Relaxed structures: Hf4NbC5

One point defect at a time was put into Hf4NbC5: C vacancy (site 1 of 3); Hf vacancy (site 1 of 2); Hf vacancy (site 2 of 2). The perfect cell has 30 atoms. Its lattice was held, and the atoms relaxed.

Hf4NbC5 (C2/m), relaxed in r2SCAN:
{"group": "C2/m", "cell": {"a": 5.639, "b": 3.256, "c": 13.437, "beta": 98.04}, "sites": [["C", "2d", 0, 0.5, 0.5], ["C", "4i", 0.0992, 0, 0.2974], ["C", "4i", 0.1986, 0.5, 0.0955], ["Hf", "4i", 0.1008, 0.5, 0.8021], ["Hf", "4i", 0.2003, 0, 0.6007], ["Nb", "2a", 0, 0, 0]]}

A neutral C vacancy (site 1 of 3) in Hf4NbC5 (C2/m), 30-atom cell, relaxed in r2SCAN:
{"group": "C2/m", "cell": {"a": 5.639, "b": 9.767, "c": 13.437, "beta": 98.04}, "sites": [["C", "4h", 0, 0.1666, 0.5], ["C", "4i", 0.0987, 0, 0.2995], ["C", "4i", 0.1984, 0.5, 0.0957], ["C", "8j", 0.1005, 0.3327, 0.2995], ["C", "8j", 0.1989, 0.1664, 0.0959], ["Hf", "4i", 0.101, 0.5, 0.8027], ["Hf", "4i", 0.1872, 0, 0.6052], ["Hf", "8j", 0.1019, 0.1667, 0.8058], ["Hf", "8j", 0.2091, 0.326, 0.6052], ["Nb", "2a", 0, 0, 0], ["Nb", "4g", 0, 0.3344, 0]]}

A neutral C vacancy (site 1 of 3) in Hf4NbC5 (C2/m), 30-atom cell, relaxed in PBEsol (doubtful: it relaxed to a cell whose proportions differ from the given one's by over 8%):
{"group": "C2/m", "cell": {"a": 5.601, "b": 9.701, "c": 13.334, "beta": 98.05}, "sites": [["C", "4h", 0, 0.1666, 0.5], ["C", "4i", 0.0983, 0, 0.2993], ["C", "4i", 0.1982, 0.5, 0.0954], ["C", "8j", 0.1006, 0.3325, 0.2993], ["C", "8j", 0.1987, 0.1664, 0.0955], ["Hf", "4i", 0.1011, 0.5, 0.803], ["Hf", "4i", 0.1883, 0, 0.605], ["Hf", "8j", 0.1019, 0.1667, 0.8058], ["Hf", "8j", 0.2086, 0.3266, 0.605], ["Nb", "2a", 0, 0, 0], ["Nb", "4g", 0, 0.3341, 0]]}

A neutral Hf vacancy (site 1 of 2) in Hf4NbC5 (C2/m), 30-atom cell, relaxed in r2SCAN:
29
Lattice="4.8833 -2.8194 0 4.8833 2.8194 0 -1.6278 0.9398 13.3045" pbc="T T T"
C 3.258 -1.881 1.268
C 1.626 0.937 1.267
C 4.884 0.943 1.267
Hf 1.64 -0.947 2.643
Hf 4.882 -0.925 2.652
Hf 3.242 1.873 2.652
C 3.256 0 3.929
C 6.511 -0.001 3.929
C 0 0 3.975
Hf 3.281 -1.894 5.361
Hf 1.603 0.925 5.361
Hf 4.884 0.969 5.361
C 1.724 -0.996 6.595
C 4.884 -0.83 6.598
C 3.16 1.824 6.598
Hf 3.256 0.001 7.987
Hf 6.511 -0.001 7.987
C 3.168 -1.829 9.425
C 4.883 0.839 9.421
C 1.715 0.991 9.421
Hf 4.882 -0.981 10.601
Hf 1.593 -0.919 10.6
Hf 3.29 1.901 10.601
C 0.002 -0.001 12.033
C 3.255 0.003 12.075
C 6.509 -0.001 12.075
Nb 3.241 -1.871 13.296
Nb 1.642 0.948 13.277
Nb 4.884 0.923 13.277

A neutral Hf vacancy (site 1 of 2) in Hf4NbC5 (C2/m), 30-atom cell, relaxed in PBEsol (doubtful: it relaxed to a cell whose proportions differ from the given one's by over 8%):
29
Lattice="4.8507 -2.8006 0 4.8507 2.8006 0 -1.6169 0.9335 13.2025" pbc="T T T"
C 3.234 -1.867 1.258
C 1.615 0.931 1.257
C 4.852 0.936 1.257
Hf 1.628 -0.94 2.613
Hf 4.85 -0.92 2.62
Hf 3.222 1.861 2.62
C 0.001 0 3.95
C 3.234 0 3.91
C 6.468 -0.001 3.91
Hf 3.256 -1.88 5.309
Hf 1.595 0.921 5.308
Hf 4.851 0.959 5.308
C 1.7 -0.982 6.554
C 4.851 -0.839 6.557
C 3.152 1.819 6.557
Hf 3.234 0.001 7.932
Hf 6.467 -0.001 7.932
C 3.157 -1.823 9.338
C 4.85 0.847 9.335
C 1.692 0.977 9.335
Hf 4.85 -0.968 10.542
Hf 1.587 -0.916 10.542
Hf 3.263 1.885 10.542
C 0.001 -0.001 11.931
C 3.233 0.002 11.967
C 6.466 0 11.967
Nb 3.221 -1.86 13.195
Nb 1.631 0.941 13.183
Nb 4.851 0.918 13.183

A neutral Hf vacancy (site 2 of 2) in Hf4NbC5 (C2/m), 30-atom cell, relaxed in r2SCAN:
29
Lattice="4.8833 -2.8194 0 4.8833 2.8194 0 -1.6278 0.9398 13.3045" pbc="T T T"
Nb 3.257 0.035 0.065
Nb 6.543 -0.018 0.065
Nb 4.854 2.8 0.065
C 3.256 -1.807 1.174
C 1.565 0.903 1.174
C 4.946 0.904 1.173
Hf 1.628 -0.939 2.672
Hf 4.883 -0.941 2.672
C 3.256 -0.114 4
C 0.099 0.057 4
C 6.413 0.057 4.002
Hf 8.139 0.912 5.278
Hf 1.652 0.954 5.278
Hf 4.859 0.954 5.277
C 3.256 1.879 6.626
C 1.627 -0.939 6.673
C 4.883 -0.94 6.673
Hf 0.013 0.007 7.986
Hf 3.256 -0.015 7.986
Hf 6.498 0.008 7.99
C 1.628 0.941 9.345
C 4.883 0.94 9.345
C 8.138 0.939 9.345
Hf 1.628 -0.932 10.693
Hf 4.876 -0.944 10.693
Hf 3.262 1.876 10.682
C 0 0 12.015
C 3.255 0 12.015
C 6.509 0.001 12.023

A neutral Hf vacancy (site 2 of 2) in Hf4NbC5 (C2/m), 30-atom cell, relaxed in PBEsol (doubtful: it relaxed to a cell whose proportions differ from the given one's by over 8%):
29
Lattice="4.8507 -2.8006 0 4.8507 2.8006 0 -1.6169 0.9335 13.2025" pbc="T T T"
Nb 3.235 0.035 0.055
Nb 6.499 -0.018 0.055
Nb 4.821 2.782 0.055
C 3.234 -1.811 1.183
C 1.569 0.906 1.183
C 4.899 0.906 1.181
Hf 1.617 -0.933 2.634
Hf 4.851 -0.934 2.634
C 3.234 -0.096 3.961
C 0.083 0.048 3.961
C 6.385 0.048 3.963
Hf 1.638 0.946 5.239
Hf 4.829 0.946 5.239
Hf 8.084 0.909 5.239
C 1.617 -0.933 6.614
C 4.85 -0.933 6.614
C 3.234 1.867 6.574
Hf 0.011 0.006 7.928
Hf 3.234 -0.013 7.928
Hf 6.456 0.007 7.93
C 1.617 0.935 9.273
C 4.851 0.933 9.273
C 8.083 0.933 9.273
Hf 1.617 -0.926 10.613
Hf 4.844 -0.937 10.613
Hf 3.24 1.863 10.605
C 0 0 11.934
C 3.234 0 11.934
C 6.466 0.001 11.937
